Relaxed crystal structures

Mg2ZnN2 (P63/mmc), relaxed in HSE06:
{"group": "P6_3/mmc", "cell": {"a": 3.378, "c": 12.308}, "sites": [["Mg", "4f", "1/3", "2/3", 0.0799], ["Zn", "2b", 0, 0, 0.25], ["N", "2a", 0, 0, 0], ["N", "2c", "1/3", "2/3", 0.25]]}

Mg2ZnN2 (C2/c), relaxed in HSE06:
{"group": "C2/c", "cell": {"a": 9.311, "b": 5.282, "c": 5.615, "beta": 122.63}, "sites": [["Mg", "8f", 0.1485, 0.6098, 0.7459], ["Zn", "4e", 0, 0.9402, 0.25], ["N", "8f", 0.1063, 0.7508, 0.0674]]}

Mg2ZnN2 (P42/nmc), relaxed in HSE06:
{"group": "P4_2/nmc", "origin": 1, "cell": {"a": 3.699, "c": 8.933}, "sites": [["Mg", "4c", 0, 0, 0.3032], ["Zn", "2a", 0, 0, 0], ["N", "4d", 0, 0.5, 0.131]]}

Mg3N2 (P42/nmc), relaxed in HSE06:
{"group": "P4_2/nmc", "origin": 1, "cell": {"a": 3.67, "c": 9.457}, "sites": [["Mg", "4c", 0, 0, 0.2952], ["Mg", "2a", 0, 0, 0], ["N", "4d", 0, 0.5, 0.134]]}

Na2CN2 (C2/m), relaxed in HSE06:
{"group": "C2/m", "cell": {"a": 5.02, "b": 4.981, "c": 5.594, "beta": 110.77}, "sites": [["Na", "4i", 0.673, 0, 0.3122], ["N", "4i", 0.15, 0, 0.2278], ["C", "2a", 0, 0, 0]]}

Na2SiN2 (Ibam), relaxed in HSE06:
{"group": "Ibam", "cell": {"a": 5.48, "b": 9.414, "c": 4.818}, "sites": [["Na", "8j", 0.1153, 0.343, 0], ["Si", "4a", 0, 0, 0.25], ["N", "8j", 0.1739, 0.0922, 0]]}

Na2GeN2 (Ibam), relaxed in HSE06:
{"group": "Ibam", "cell": {"a": 5.646, "b": 9.363, "c": 5.214}, "sites": [["Na", "8j", 0.1051, 0.3445, 0], ["Ge", "4a", 0, 0, 0.25], ["N", "8j", 0.1843, 0.0947, 0]]}

Mg2ZnN2 (R-3m), relaxed in HSE06:
{"group": "R-3m", "cell": {"a": 3.604, "c": 18.38}, "sites": [["Mg", "6c", 0, 0, 0.2168], ["Zn", "3a", 0, 0, 0], ["N", "6c", 0, 0, 0.0992]]}

Mg2ZnN2 (C2/m), relaxed in HSE06:
{"group": "C2/m", "cell": {"a": 11.597, "b": 3.2, "c": 6.763, "beta": 107.98}, "sites": [["N", "4i", 0.1375, 0, 0.819], ["N", "4i", 0.3525, 0, 0.6763], ["Mg", "4i", 0.2015, 0, 0.1409], ["Zn", "4i", 0.4703, 0, 0.2153], ["Mg", "4i", 0.8439, 0, 0.4764]]}

Na2TiN2 (P4/nmm), relaxed in r2SCAN:
{"group": "P4/nmm", "origin": 2, "cell": {"a": 3.883, "c": 8.104}, "sites": [["Na", "2c", 0.25, 0.25, 0.7564], ["Na", "2b", 0.75, 0.25, 0.5], ["Ti", "2c", 0.25, 0.25, 0.0926], ["N", "2a", 0.75, 0.25, 0], ["N", "2c", 0.25, 0.25, 0.3187]]}

Na2TiN2 (P4/nmm), relaxed in HSE06:
{"group": "P4/nmm", "origin": 2, "cell": {"a": 3.872, "c": 8.103}, "sites": [["Na", "2c", 0.25, 0.25, 0.7557], ["Na", "2b", 0.75, 0.25, 0.5], ["Ti", "2c", 0.25, 0.25, 0.0923], ["N", "2a", 0.75, 0.25, 0], ["N", "2c", 0.25, 0.25, 0.3171]]}
